Relaxed structures from a DFT study of B on Ga's site at the coherent twin boundary on (111) in GaSb (F-43m)

They can include metastable forms and reference structures, such as a clean host or a free molecule. Learned potentials proposed many of the starting structures, and made any amorphous part.

A guest at one site (BGa119Sb120), relaxed in r2SCAN:
240
Lattice="13.009 -7.5107 0 0 15.0215 0 0 0 35.4334" pbc="T T T"
Ga 8.675 0.002 0.002
Ga 4.338 7.512 0.002
Sb 6.504 -3.753 2.65
Sb 10.84 -3.754 2.647
Sb 0.001 0.001 2.645
Sb 4.338 0.002 2.646
Sb 2.17 3.757 2.646
Sb 6.507 3.757 2.65
Sb 10.842 3.755 2.646
Sb 0.001 7.51 2.649
Sb 8.672 7.513 2.647
Sb 2.169 11.266 2.646
Sb 8.673 0.001 2.663
Sb 4.337 7.512 2.663
Ga 8.673 -5.005 3.534
Ga 2.17 -1.251 3.528
Ga 6.501 -1.252 3.543
Ga 10.845 -1.254 3.544
Ga 0.001 2.506 3.528
Ga 4.338 2.505 3.533
Ga 8.675 2.51 3.543
Ga 2.165 6.257 3.543
Ga 6.51 6.259 3.544
Ga 10.841 6.26 3.528
Ga 0.001 10.015 3.533
Ga 4.337 10.02 3.543
Sb 8.67 -5.006 6.189
Sb 6.493 -1.253 6.201
Sb 10.846 -1.259 6.201
Sb 2.165 -1.25 6.182
Sb -0.001 2.501 6.183
Sb 4.337 2.505 6.188
Sb 8.675 2.514 6.201
Sb 2.161 6.251 6.201
Sb 6.514 6.258 6.201
Sb 10.842 6.261 6.183
Sb -0.001 10.013 6.188
Sb 4.331 10.025 6.201
Ga 10.841 -6.259 7.071
Ga 4.318 -2.493 7.111
Ga 8.668 -2.501 7.08
Ga 10.841 1.249 7.08
Ga 2.166 1.252 7.07
Ga 6.507 1.256 7.08
Ga -0.001 4.988 7.111
Ga 4.34 5.009 7.08
Ga 8.69 5.018 7.111
Ga 2.167 8.759 7.08
Ga 6.501 8.766 7.08
Ga 0 12.52 7.07
Sb 2.166 1.252 9.742
Sb 13.005 5.006 9.742
Sb 10.837 8.762 9.743
Sb 8.661 -2.503 9.752
Sb 13.006 -2.548 9.796
Sb 10.841 1.243 9.752
Sb 6.506 1.258 9.752
Sb 4.341 5.008 9.752
Sb 8.707 5.028 9.797
Sb 2.162 8.755 9.752
Sb 6.497 8.769 9.752
Sb 4.295 12.539 9.796
Ga 10.838 -1.264 10.64
Ga 6.491 -1.248 10.64
Ga 4.333 2.503 10.634
Ga 8.678 2.508 10.64
Ga 13.005 2.503 10.634
Ga 2.163 6.248 10.64
Ga 6.51 6.263 10.64
Ga 4.324 10.019 10.639
Ga 8.669 10.014 10.635
Ga 13.005 -5.068 10.698
Ga 10.888 6.288 10.698
Ga 2.112 13.799 10.697
Sb 10.846 -1.304 13.288
Sb 6.453 -1.236 13.288
Sb 4.342 2.507 13.283
Sb 8.709 2.535 13.288
Sb 13.006 2.492 13.283
Sb 2.156 6.207 13.288
Sb 6.55 6.276 13.289
Sb 4.294 10.045 13.288
Sb 8.661 10.018 13.284
Sb 13.006 -5.275 13.375
Sb 11.068 6.39 13.375
Sb 1.934 13.902 13.374
Ga 10.87 -3.834 14.167
Ga 4.249 0.008 14.166
Ga 8.669 -0.002 14.159
Ga 13.005 -0.019 14.16
Ga 2.132 3.676 14.167
Ga 6.516 3.763 14.161
Ga 10.887 3.82 14.167
Ga 4.332 7.509 14.159
Ga 8.753 7.519 14.167
B 13.004 7.509 14.162
Ga 2.114 11.332 14.166
Ga 6.486 11.272 14.16
Sb 13.007 7.509 16.529
Sb 10.838 -3.757 16.815
Sb 4.335 0 16.814
Sb 8.67 -0.002 16.812
Sb 13.007 -0.005 16.814
Sb 2.168 3.753 16.815
Sb 6.506 3.756 16.814
Sb 10.84 3.752 16.815
Sb 4.334 7.509 16.812
Sb 8.67 7.511 16.815
Sb 2.165 11.263 16.814
Sb 6.499 11.266 16.814
Ga 2.127 1.228 17.619
Ga 13.007 5.049 17.619
Ga 10.877 8.738 17.619
Ga 8.668 -2.505 17.697
Ga 13.007 -2.508 17.697
Ga 10.838 1.247 17.696
Ga 6.505 1.252 17.696
Ga 4.337 5.006 17.696
Ga 8.673 5.007 17.698
Ga 2.165 8.758 17.696
Ga 6.5 8.763 17.697
Ga 4.331 12.518 17.697
Sb 8.675 -2.506 20.349
Sb 2.142 1.235 20.294
Sb 6.502 1.248 20.349
Sb 10.84 1.253 20.349
Sb 4.333 5.005 20.349
Sb 10.867 8.745 20.294
Sb 2.169 8.764 20.349
Sb 6.506 8.759 20.349
Sb 0 12.547 20.294
Sb 0 5.004 20.351
Sb 8.673 5.006 20.352
Sb 4.335 12.517 20.351
Ga 6.504 -1.256 21.234
Ga 10.842 -1.252 21.234
Ga -0.001 2.496 21.223
Ga 4.314 2.489 21.202
Ga 8.669 2.502 21.234
Ga 2.165 6.259 21.234
Ga 6.503 6.255 21.234
Ga 10.845 6.26 21.223
Ga -0.001 10.038 21.201
Ga 4.338 10.013 21.234
Ga 8.694 9.999 21.202
Ga 2.162 13.771 21.223
Sb 8.685 -5.014 23.865
Sb 2.167 -1.251 23.879
Sb 6.506 -1.253 23.887
Sb 10.843 -1.252 23.887
Sb 0.002 2.5 23.879
Sb 4.327 2.497 23.865
Sb 8.673 2.503 23.887
Sb 2.169 6.259 23.887
Sb 6.506 6.258 23.887
Sb 10.846 6.26 23.879
Sb 0.001 10.026 23.865
Sb 4.339 10.014 23.887
Ga 6.514 -3.761 24.766
Ga 10.844 -3.759 24.772
Ga 0.001 -0.001 24.777
Ga 4.334 -0.001 24.772
Ga 8.674 -0.001 24.777
Ga 6.497 3.749 24.766
Ga 2.167 3.753 24.772
Ga 10.843 3.757 24.772
Ga 0.001 7.52 24.766
Ga 4.337 7.51 24.777
Ga 8.677 7.509 24.772
Ga 2.168 11.268 24.772
Sb 6.511 -3.757 27.443
Sb 10.844 -3.756 27.447
Sb 4.338 0.001 27.447
Sb 2.171 3.755 27.447
Sb 6.503 3.754 27.443
Sb 10.844 3.757 27.447
Sb 0.003 7.516 27.443
Sb 8.676 7.512 27.447
Sb 2.17 11.267 27.447
Sb 0.003 0.001 27.45
Sb 8.675 0.001 27.45
Sb 4.339 7.511 27.45
Ga 8.677 -5.007 28.341
Ga 2.172 -1.251 28.339
Ga 6.507 -1.252 28.336
Ga 10.846 -1.25 28.336
Ga 0.004 2.505 28.339
Ga 4.339 2.504 28.341
Ga 8.675 2.506 28.336
Ga 2.17 6.26 28.336
Ga 6.508 6.258 28.336
Ga 10.844 6.26 28.339
Ga 0.003 10.017 28.341
Ga 4.341 10.017 28.336
Sb 8.674 -5.006 30.996
Sb 2.17 -1.251 30.993
Sb 6.506 -1.251 30.992
Sb 10.843 -1.251 30.992
Sb 0.002 2.505 30.993
Sb 4.339 2.505 30.995
Sb 8.675 2.505 30.991
Sb 2.169 6.259 30.991
Sb 6.507 6.26 30.992
Sb 10.843 6.26 30.993
Sb 0.002 10.014 30.995
Sb 4.338 10.016 30.991
Ga 10.843 -6.258 31.879
Ga 4.339 -2.502 31.88
Ga 8.675 -2.501 31.88
Ga 2.171 1.253 31.879
Ga 6.509 1.253 31.88
Ga 10.842 1.252 31.88
Ga 0.002 5.008 31.88
Ga 4.339 5.01 31.88
Ga 8.675 5.008 31.88
Ga 2.172 8.763 31.88
Ga 6.505 8.763 31.88
Ga 0.003 12.519 31.879
Sb 10.842 -6.258 34.536
Sb 4.338 -2.502 34.537
Sb 8.673 -2.5 34.539
Sb 2.17 1.253 34.536
Sb 6.508 1.253 34.539
Sb 10.841 1.251 34.539
Sb 0.002 5.008 34.537
Sb 4.339 5.01 34.539
Sb 8.675 5.009 34.537
Sb 2.171 8.762 34.539
Sb 6.504 8.764 34.539
Sb 0.002 12.518 34.536
Ga 6.506 -3.753 35.425
Ga 10.842 -3.753 35.423
Ga 0.002 0.001 35.421
Ga 4.34 0.002 35.423
Ga 2.171 3.757 35.423
Ga 6.507 3.757 35.425
Ga 10.843 3.756 35.423
Ga 0.002 7.511 35.425
Ga 8.674 7.513 35.423
Ga 2.171 11.266 35.423

A guest at one site (BGa119Sb120), relaxed in r2SCAN:
240
Lattice="13.009 -7.5107 0 0 15.0215 0 0 0 35.4334" pbc="T T T"
Sb 13.007 -7.51 2.353
Sb 6.506 -3.757 2.637
Sb 10.841 -3.753 2.637
Sb 4.335 -0.002 2.637
Sb 8.671 0 2.635
Sb 13.008 0.004 2.637
Sb 2.165 3.757 2.637
Sb 6.5 3.754 2.637
Sb 10.837 3.757 2.637
Sb 4.335 7.511 2.635
Sb 8.671 7.509 2.637
Sb 2.169 11.267 2.637
Ga 2.129 -1.229 3.442
Ga -0.001 2.46 3.443
Ga 10.878 6.282 3.443
Ga 8.675 -5.009 3.519
Ga 6.506 -1.253 3.518
Ga 10.841 -1.248 3.518
Ga 4.332 2.502 3.518
Ga 8.669 2.503 3.518
Ga 2.167 6.262 3.518
Ga 6.501 6.257 3.518
Ga -0.001 10.019 3.518
Ga 4.338 10.014 3.518
Sb 2.142 -1.238 6.115
Sb 0 2.472 6.116
Sb 10.868 6.273 6.116
Sb 8.674 -5.009 6.17
Sb 6.503 -1.25 6.169
Sb 10.839 -1.256 6.169
Sb 4.335 2.501 6.17
Sb 8.676 2.502 6.169
Sb 2.17 6.255 6.169
Sb 6.506 6.26 6.169
Sb 0 10.015 6.17
Sb 4.333 10.013 6.169
Ga 10.847 -6.263 7.049
Ga 4.316 -2.492 7.025
Ga 2.164 1.248 7.048
Ga 0.001 4.981 7.025
Ga 8.695 5.019 7.025
Ga 0.001 12.523 7.048
Ga 8.671 -2.506 7.059
Ga 10.845 1.249 7.059
Ga 6.505 1.254 7.059
Ga 4.34 5.004 7.059
Ga 2.166 8.76 7.059
Ga 6.506 8.765 7.059
Sb 8.673 -2.506 9.731
Sb 2.168 1.248 9.723
Sb 10.844 1.247 9.731
Sb 6.508 1.251 9.731
Sb 0.002 4.993 9.708
Sb 4.341 5.004 9.731
Sb 8.685 5.01 9.708
Sb 2.169 8.758 9.731
Sb 6.505 8.762 9.731
Sb 10.846 8.758 9.723
Sb 0.002 12.518 9.723
Sb 4.329 12.521 9.708
Ga 6.499 -1.256 10.612
Ga 10.847 -1.26 10.612
Ga 0.002 2.498 10.618
Ga 4.336 2.499 10.616
Ga 8.677 2.507 10.612
Ga 2.165 6.25 10.612
Ga 6.513 6.254 10.612
Ga 10.844 6.257 10.618
Ga 0.002 10.014 10.616
Ga 4.336 10.018 10.612
Ga 8.677 10.01 10.616
Ga 2.168 13.768 10.618
Sb 8.678 -5.011 13.271
Sb 2.172 -1.254 13.271
Sb 6.505 -1.256 13.267
Sb 10.847 -1.256 13.268
Sb 0.004 2.501 13.272
Sb 4.339 2.5 13.271
Sb 8.676 2.504 13.268
Sb 2.169 6.255 13.268
Sb 6.511 6.255 13.268
Sb 10.845 6.256 13.271
Sb 0.004 10.013 13.271
Sb 4.34 10.015 13.267
Ga 8.676 -0.003 14.149
Ga 4.339 7.508 14.149
Ga 6.509 -3.759 14.157
Ga 10.844 -3.758 14.158
Ga 0.003 -0.003 14.157
Ga 4.339 -0.003 14.158
Ga 2.171 3.752 14.158
Ga 6.507 3.752 14.157
Ga 10.844 3.753 14.158
Ga 0.003 7.509 14.157
Ga 8.676 7.508 14.158
Ga 2.171 11.263 14.158
Sb 6.509 -3.758 16.815
Sb 10.844 -3.757 16.816
Sb 0.003 -0.002 16.814
Sb 4.34 -0.002 16.816
Sb 8.676 -0.002 16.809
Sb 2.172 3.754 16.816
Sb 6.507 3.753 16.815
Sb 10.844 3.754 16.816
Sb 0.003 7.51 16.815
Sb 4.34 7.509 16.809
Sb 8.676 7.509 16.816
Sb 2.172 11.264 16.816
Ga 10.844 -6.261 17.702
Ga 4.34 -2.506 17.702
Ga 8.676 -2.504 17.702
Ga 2.171 1.25 17.702
Ga 6.509 1.249 17.702
Ga 10.842 1.249 17.702
Ga 0.003 5.006 17.702
Ga 4.339 5.007 17.702
Ga 8.675 5.005 17.702
Ga 2.173 8.76 17.702
Ga 6.506 8.759 17.702
Ga 0.003 12.516 17.702
Sb 10.843 -6.26 20.36
Sb 4.339 -2.505 20.359
Sb 8.676 -2.503 20.361
Sb 6.507 1.249 20.361
Sb 2.17 1.251 20.36
Sb 10.841 1.251 20.361
Sb 0.002 5.007 20.359
Sb 4.337 5.008 20.361
Sb 8.674 5.006 20.359
Sb 2.172 8.762 20.361
Sb 6.506 8.76 20.361
Sb 0.002 12.518 20.36
Ga 8.674 -5.008 21.244
Ga 2.17 -1.253 21.246
Ga 6.506 -1.255 21.25
Ga 10.844 -1.252 21.25
Ga 0.001 2.504 21.246
Ga 4.338 2.503 21.244
Ga 8.672 2.504 21.25
Ga 2.168 6.259 21.25
Ga 6.506 6.256 21.25
Ga 10.841 6.257 21.246
Ga 0.001 10.013 21.244
Ga 4.339 10.014 21.25
Sb 8.674 -5.007 23.9
Sb 2.17 -1.251 23.902
Sb 6.505 -1.254 23.907
Sb 10.844 -1.249 23.907
Sb 0 2.506 23.902
Sb 4.335 2.504 23.9
Sb 8.67 2.506 23.907
Sb 2.165 6.262 23.907
Sb 6.504 6.257 23.907
Sb 10.84 6.259 23.902
Sb 0 10.017 23.9
Sb 4.34 10.017 23.907
Ga 6.511 -3.758 24.804
Ga 10.84 -3.754 24.794
Ga -0.001 0.001 24.788
Ga 4.336 0.001 24.794
Ga 8.672 0.001 24.792
Ga 2.168 3.756 24.794
Ga 6.497 3.752 24.804
Ga 10.841 3.756 24.794
Ga -0.001 7.519 24.804
Ga 4.336 7.511 24.793
Ga 8.672 7.512 24.794
Ga 2.167 11.266 24.794
Sb 13.007 -7.508 27.461
Sb 6.519 -3.762 27.483
Sb 10.84 -3.75 27.469
Sb 4.336 0.001 27.468
Sb 8.671 0.003 27.465
Sb 13.007 0.022 27.483
Sb 6.486 3.749 27.483
Sb 2.165 3.761 27.468
Sb 10.836 3.758 27.469
Sb 4.335 7.514 27.465
Sb 8.669 7.512 27.469
Sb 2.169 11.269 27.468
Ga 13.008 -5.004 28.349
Ga 2.167 -1.248 28.348
Ga 10.84 6.263 28.349
Ga 8.692 -5.015 28.388
Ga 6.507 -1.253 28.356
Ga 10.842 -1.243 28.357
Ga 4.315 2.495 28.387
Ga 8.666 2.506 28.357
Ga 2.165 6.267 28.356
Ga 6.5 6.258 28.357
Ga -0.001 10.042 28.387
Ga 4.341 10.017 28.356
Sb 13.005 -5.004 31.001
Sb 6.506 -1.254 31.008
Sb 2.165 -1.249 31
Sb 10.839 -1.242 31.008
Sb 8.662 2.505 31.008
Sb 2.162 6.269 31.008
Sb 6.496 6.257 31.008
Sb 10.837 6.262 31.001
Sb 4.34 10.015 31.008
Sb 8.706 -5.026 31.053
Sb 4.296 2.485 31.052
Sb 13.006 2.549 31.052
Ga 4.334 -2.501 31.885
Ga 8.677 -2.506 31.892
Ga 13.006 -2.5 31.885
Ga 6.492 1.251 31.892
Ga 10.839 1.265 31.892
Ga 4.325 5.004 31.892
Ga 8.669 5.01 31.885
Ga 2.164 8.775 31.892
Ga 6.511 8.762 31.892
Ga 10.889 -6.285 31.952
Ga 2.114 1.225 31.951
Ga 13.006 5.069 31.951
Sb 4.342 -2.507 34.538
Sb 8.709 -2.533 34.544
Sb 13.006 -2.492 34.538
Sb 6.453 1.236 34.543
Sb 10.847 1.304 34.543
Sb 4.294 4.977 34.543
Sb 8.661 5.004 34.538
Sb 6.55 8.747 34.544
Sb 2.157 8.814 34.543
Sb 11.069 -6.391 34.632
Sb 1.935 1.12 34.631
Sb 13.006 5.276 34.631
B 13.008 -7.508 35.42
Ga 6.517 -3.761 35.417
Ga 10.888 -3.82 35.423
Ga 4.251 -0.008 35.422
Ga 8.67 0.003 35.415
Ga 13.007 0.019 35.416
Ga 2.116 3.69 35.422
Ga 6.487 3.749 35.417
Ga 10.872 3.835 35.422
Ga 4.334 7.513 35.415
Ga 8.754 7.503 35.422
Ga 2.133 11.345 35.422
